Relaxed crystal structures

NbCoSb (F-43m), relaxed in PBEsol:
{"group": "F-43m", "cell": {"a": 5.901}, "sites": [["Nb", "4a", 0, 0, 0], ["Co", "4c", 0.25, 0.25, 0.25], ["Sb", "4b", 0.5, 0.5, 0.5]]}
